Relaxed surfaces of Cd2Pb3O8 (P63mc)

Miller indices refer to the conventional cell with roughly a = 6.5 Å, c = 10.4 Å. A slab's termination, or an adsorbate's site, needn't be the most stable one. Unless it was free, the lattice is the bulk crystal's, which may come from another functional.

A (0001) slab (8 Cd, 32 O and 12 Pb atoms), relaxed in r2SCAN with the first 26 atoms held:
52
Lattice="6.6838 0 0 -3.3419 5.7884 0 0 0 33.0395" pbc="T T F"
Cd 3.342 1.929 12.203
O 0 3.859 13.143
O 1.665 0.961 13.33
O 5.019 0.961 13.33
O 3.342 3.866 13.33
Pb 0 1.902 14.308
Pb -1.695 4.838 14.308
Pb 1.695 4.838 14.308
O 0 0 15.433
O -1.462 3.015 15.535
O 1.462 3.015 15.535
O 0 5.547 15.535
Cd 3.342 1.929 15.843
Cd 0 3.859 17.197
O 3.342 1.929 18.136
O 0 1.923 18.323
O -1.677 4.827 18.323
O 1.677 4.827 18.323
Pb 1.647 0.951 19.302
Pb 5.037 0.951 19.302
Pb 3.342 3.887 19.302
O 0 0 20.426
O 3.342 0.242 20.528
O 1.88 2.773 20.528
O 4.804 2.773 20.528
Cd 0 3.859 20.836
Cd 0 3.859 7.7
O 0 1.803 8.099
O 3.342 1.929 8.136
O -1.781 4.887 8.099
O 1.781 4.887 8.099
Pb 1.664 0.961 9.216
Pb 5.02 0.961 9.216
Pb 3.342 3.867 9.216
O 0 0 10.304
O 3.342 0.198 10.449
O 1.843 2.795 10.449
O 4.841 2.795 10.449
Cd 0 3.859 10.977
Cd 3.342 1.929 22.175
O 0 3.859 23.11
O 1.678 0.969 23.342
O 5.006 0.969 23.342
O 3.342 3.851 23.342
Pb 0 1.924 24.355
Pb -1.676 4.826 24.355
Pb 1.676 4.826 24.355
Cd 3.342 1.929 25.28
O 0 0 25.425
O -1.498 2.994 25.481
O 1.498 2.994 25.481
O 0 5.589 25.481

A (11-24) slab (24 Cd, 96 O and 36 Pb atoms), relaxed in r2SCAN with the first 62 atoms held:
156
Lattice="11.5767 0 0 0 16.6861 0 0 0 26.3389" pbc="T T F"
O 5.788 7.814 11.128
O 5.788 16.157 11.128
Pb 0.951 5.783 11.242
Pb 6.739 5.822 11.213
O 0.242 7.875 11.21
Pb 10.626 14.126 11.242
Pb 4.838 14.165 11.213
O 11.335 16.218 11.21
O 7.718 3.766 11.294
O 3.859 12.109 11.294
O 1.923 3.878 11.444
O 9.654 12.221 11.444
Cd 9.647 8.059 11.457
Cd 1.929 16.403 11.457
O 2.773 6.704 12.085
O 8.803 15.047 12.085
Pb 9.675 4.464 12.228
Pb 1.902 12.807 12.228
O 8.562 6.369 12.336
O 3.015 14.712 12.336
O 4.827 2.535 12.448
O 10.615 2.544 12.441
O 0.961 10.887 12.441
O 6.75 10.878 12.448
Cd 9.647 0.527 12.542
Cd 1.929 8.87 12.542
O 0 5.137 13.129
O 0 13.48 13.129
Pb 0.951 3.144 13.213
Pb 6.739 3.106 13.242
O 6.03 5.198 13.21
Pb 4.838 11.449 13.242
Pb 10.626 11.487 13.213
O 5.547 13.541 13.21
O 1.929 1.089 13.294
O 9.647 9.432 13.294
O 7.711 1.201 13.444
O 3.866 9.544 13.444
Cd 3.859 5.382 13.457
Cd 7.718 13.725 13.457
O 8.562 4.027 14.085
O 3.015 12.37 14.085
Pb 3.887 1.786 14.228
Pb 7.69 10.129 14.228
O 2.773 3.692 14.336
O 8.803 12.035 14.336
O 0.961 8.201 14.448
O 6.75 8.21 14.441
O 10.615 16.544 14.448
O 4.827 16.553 14.441
Cd 7.718 6.192 14.542
Cd 3.859 14.536 14.542
O 5.788 2.459 15.129
O 5.788 10.802 15.129
Pb 0.951 0.428 15.242
Pb 6.739 0.467 15.213
O 0.242 2.521 15.211
Pb 4.838 8.81 15.213
Pb 10.626 8.772 15.242
O 11.335 10.864 15.211
O 3.859 6.755 15.295
O 7.718 15.098 15.295
O 11.043 4.699 7.026
O 0.534 13.042 7.026
Pb 4.861 2.831 7.132
Pb 6.715 11.174 7.132
Pb 10.203 2.785 7.23
Pb 1.374 11.128 7.23
O 9.811 0.743 7.257
O 3.88 0.776 7.312
O 1.766 9.086 7.257
O 7.697 9.119 7.312
O 2.882 3.287 8.083
Cd 1.275 4.675 8.09
O 8.695 11.63 8.083
Cd 10.302 13.018 8.09
O 8.583 3.676 8.152
O 2.993 12.019 8.152
Pb 2.038 1.283 8.29
Pb 9.539 9.626 8.29
O 10.56 7.761 8.388
O 1.017 16.104 8.388
Cd 9.526 5.705 8.53
O 4.755 7.944 8.466
Cd 2.051 14.048 8.53
O 6.822 16.287 8.466
O 0.147 2.163 8.776
O 11.43 10.506 8.776
Pb 10.657 0.111 9.138
Pb 0.92 8.454 9.138
Pb 4.913 0.092 9.195
O 5.504 2.247 9.153
Pb 6.664 8.435 9.195
O 6.072 10.59 9.153
O 1.877 6.39 9.276
O 9.7 14.733 9.276
O 7.697 6.551 9.413
O 3.88 14.894 9.413
Cd 7.648 2.329 9.549
Cd 3.929 10.672 9.549
O 3.067 1.028 10.136
O 8.51 9.371 10.136
Pb 3.883 7.139 10.211
Pb 7.694 15.482 10.211
O 8.888 0.69 10.295
O 2.689 9.033 10.295
O 10.662 5.127 10.395
O 4.836 5.203 10.363
O 0.914 13.47 10.395
O 6.741 13.546 10.363
Cd 3.883 3.19 10.551
Cd 7.694 11.533 10.551
Cd 9.66 2.792 15.508
O 9.556 6.959 15.497
Cd 1.917 11.135 15.508
O 2.021 15.302 15.497
O 2.741 1.398 16.138
O 8.835 9.741 16.138
O 8.574 1.086 16.271
Pb 1.949 7.451 16.278
O 3.003 9.43 16.271
Pb 9.627 15.794 16.278
Cd 1.914 3.532 16.437
Cd 9.663 11.876 16.437
O 6.789 5.739 16.534
O 4.788 14.082 16.534
O 0.999 5.485 16.666
O 10.578 13.828 16.666
O 0.002 8.059 17.121
O 11.575 16.402 17.121
O 5.951 0.075 17.242
O 9.607 4.201 17.183
Pb 10.576 6.063 17.181
Cd 7.796 8.01 17.154
O 5.626 8.418 17.242
O 1.97 12.544 17.183
Pb 1 14.406 17.181
Cd 3.781 16.353 17.154
O 3.924 4.189 17.415
O 7.653 12.532 17.415
Pb 4.928 6.31 17.565
Pb 6.648 14.653 17.565
O 4.807 3.267 17.653
O 6.77 11.61 17.653
O 3.114 7.323 18.126
O 8.462 15.666 18.126
Pb 7.699 4.756 18.298
Pb 3.878 13.099 18.298
Cd 7.707 1.12 18.357
O 8.953 6.615 18.443
Cd 3.87 9.463 18.357
O 2.624 14.958 18.443
O 6.071 5.784 19.217
O 5.506 14.127 19.217
O 7.732 2.965 19.267
O 3.845 11.308 19.267

A (10-13) slab (16 Cd, 64 O and 24 Pb atoms), relaxed in r2SCAN with the first 45 atoms held:
104
Lattice="6.6838 0 0 3.3419 20.032 0 0 0 27.6757" pbc="T T F"
Cd 3.342 17.825 11.474
O 6.684 6.768 11.599
Pb 4.989 14.539 11.594
Pb 8.379 14.539 11.594
O 5.007 12.394 11.699
O 8.361 12.394 11.699
O 5.222 16.73 11.748
O 8.146 16.73 11.748
O 3.342 6.61 11.809
O 1.677 1.535 12.183
O 5.007 1.535 12.183
Pb 3.342 2.838 12.562
O 3.342 9.789 12.981
Pb 3.342 12.066 13.016
O 3.342 14.275 13.042
O 6.684 14.536 13.011
O 1.88 4.415 13.071
O 4.804 4.415 13.071
O 6.684 9.876 13.147
O 3.342 18.968 13.462
Cd 6.684 16.827 13.61
O 6.684 19.067 13.621
Cd 6.684 3.627 13.879
Pb 1.695 0.366 13.984
Pb 4.989 0.366 13.984
Cd 3.342 5.975 14.091
Cd 6.684 12.807 14.36
O 3.342 1.75 14.485
Pb 1.647 9.521 14.479
Pb 5.037 9.521 14.479
O 1.665 7.376 14.585
O 5.019 7.376 14.585
O 4.804 11.713 14.634
O 8.564 11.713 14.634
O 6.684 1.592 14.694
O 5.007 16.55 15.069
O 8.361 16.55 15.069
Pb 3.342 17.852 15.448
O 6.684 4.771 15.867
Pb 6.684 7.048 15.901
O 6.684 9.257 15.928
O 3.342 9.518 15.896
O 3.342 4.858 16.033
O 4.804 19.429 15.956
O 8.564 19.429 15.956
O 3.342 19.335 7.282
O 3.342 0.48 7.582
O 5.175 17.351 8.593
O 8.193 17.351 8.593
Pb 4.963 19.582 8.589
Pb 8.405 19.582 8.589
Cd 3.342 16.367 8.662
Cd 3.342 2.271 8.985
O 1.381 1.679 9.078
O 5.303 1.679 9.078
O 1.736 6.846 9.402
O 4.947 6.846 9.402
Pb 6.684 8.056 9.865
O 6.684 19.219 10.025
Pb 6.684 17.045 10.074
O 3.342 19.454 10.138
Cd 3.342 8.375 10.248
O 5.231 9.55 10.228
O 8.136 9.55 10.228
O 3.342 14.845 10.212
O 6.684 14.82 10.173
O 3.342 3.912 10.54
Cd 6.684 1.791 10.707
O 6.684 4.113 10.699
Pb 1.649 5.438 11.076
Pb 5.034 5.438 11.076
Cd 6.684 10.976 11.175
Cd 6.684 18.322 16.219
Cd 3.342 11.803 16.39
O 6.684 13.944 16.393
O 3.342 14.057 16.587
Cd 6.684 1.104 16.88
Pb 5.005 15.389 16.968
Pb 8.362 15.389 16.968
Cd 3.342 7.732 17.115
Pb 1.688 4.457 17.388
Pb 4.996 4.457 17.388
O 3.342 16.794 17.391
O 1.681 2.321 17.519
O 5.003 2.321 17.519
O 1.481 6.719 17.519
O 5.203 6.719 17.519
O 6.684 16.629 17.54
O 4.992 11.541 17.973
O 8.375 11.541 17.973
Pb 6.684 12.887 18.402
O 3.342 4.203 18.826
O 6.684 4.646 18.803
Pb 3.342 1.959 18.917
O 5.16 14.312 18.882
O 8.207 14.312 18.882
Cd 6.684 6.767 19.201
O 3.342 8.882 19.168
Cd 3.342 13.188 19.165
Pb 4.989 10.221 19.628
Pb 8.379 10.221 19.628
O 6.684 8.812 19.811
O 6.684 11.497 20.233
O 3.342 11.335 20.514
